Relaxed structures: Si0.0625Ge0.9375/Si0.78125Ge0.21875 on Si(001)

Each layer is strained to the substrate's lattice, and an alloy is one quasirandom cell.

A superlattice of the two layers (Ge54Si42), relaxed in r2SCAN:
96
Lattice="7.682 0 0 0 7.682 0 0 0 33.8685" pbc="T T T"
Ge 0.023 0.004 0.725
Ge 3.818 0.004 0.709
Ge 3.845 3.836 0.683
Ge 7.678 3.837 0.691
Si 1.923 0 2.146
Ge 1.922 3.841 2.141
Ge 5.759 3.836 2.149
Ge 5.759 0.005 2.155
Ge 1.921 1.894 3.573
Ge 5.761 1.922 3.607
Ge 1.922 5.788 3.574
Ge 5.761 5.76 3.6
Ge 0.007 1.917 5.045
Ge 3.834 1.918 5.046
Ge 3.836 5.765 5.046
Ge 0.006 5.765 5.05
Ge 0.001 0.006 6.509
Ge 3.839 0.001 6.502
Ge 0.005 3.836 6.504
Ge 3.836 3.841 6.498
Ge 1.924 0.005 7.96
Ge 5.757 0.006 7.958
Ge 1.924 3.836 7.961
Ge 5.758 3.836 7.959
Ge 1.948 1.92 9.427
Ge 5.733 1.917 9.432
Ge 1.921 5.762 9.402
Ge 5.761 5.766 9.406
Ge 0.003 1.917 10.858
Si 3.837 1.916 10.858
Ge 0.004 5.766 10.857
Ge 3.837 5.766 10.858
Ge 0.028 0 12.322
Ge 3.813 0.028 12.301
Ge 0 3.842 12.302
Ge 3.84 3.813 12.278
Si 1.923 0.005 13.742
Ge 5.76 0.003 13.74
Ge 1.926 3.837 13.748
Ge 5.756 3.838 13.745
Ge 1.918 1.89 15.179
Ge 5.764 1.917 15.195
Ge 1.923 5.792 15.17
Ge 5.76 5.765 15.194
Ge 3.842 1.892 16.637
Ge 0.006 5.764 16.648
Ge 3.836 5.791 16.641
Ge 0 1.918 16.652
Si 3.847 0.003 18.065
Si 7.677 0.001 18.051
Si 0.002 3.84 18.056
Ge 3.839 3.838 18.067
Si 1.914 0.021 19.39
Si 1.893 3.819 19.43
Si 5.789 3.843 19.442
Si 5.769 7.68 19.419
Si 1.913 1.906 20.782
Si 5.771 1.913 20.787
Ge 1.913 5.775 20.792
Si 5.771 5.769 20.798
Si 3.839 1.892 22.128
Si 0.004 1.913 22.156
Si 3.862 5.79 22.164
Si 7.662 5.769 22.186
Si 3.845 0.012 23.538
Si 7.679 0.007 23.533
Si 0.022 3.835 23.513
Ge 3.819 3.83 23.517
Si 1.913 0.02 24.89
Si 5.77 0.025 24.896
Si 1.893 3.821 24.915
Ge 5.792 3.817 24.923
Si 1.887 1.913 26.275
Si 5.794 1.888 26.297
Ge 1.913 5.768 26.3
Ge 5.769 5.798 26.324
Ge 3.84 1.889 27.65
Si 0 1.911 27.679
Si 0.005 5.769 27.729
Si 3.836 5.788 27.704
Si 0.002 0.011 29.067
Si 7.676 3.828 29.058
Ge 3.846 3.852 29.079
Si 3.838 7.669 29.083
Si 1.915 0.024 30.422
Si 5.767 0.001 30.434
Si 1.891 3.815 30.434
Si 5.79 3.838 30.464
Si 1.914 1.917 31.805
Si 5.767 1.909 31.811
Ge 1.911 5.763 31.805
Si 5.771 5.771 31.811
Si 0.003 1.91 33.167
Si 3.838 1.915 33.153
Si 3.861 5.766 33.172
Si 7.661 5.772 33.19
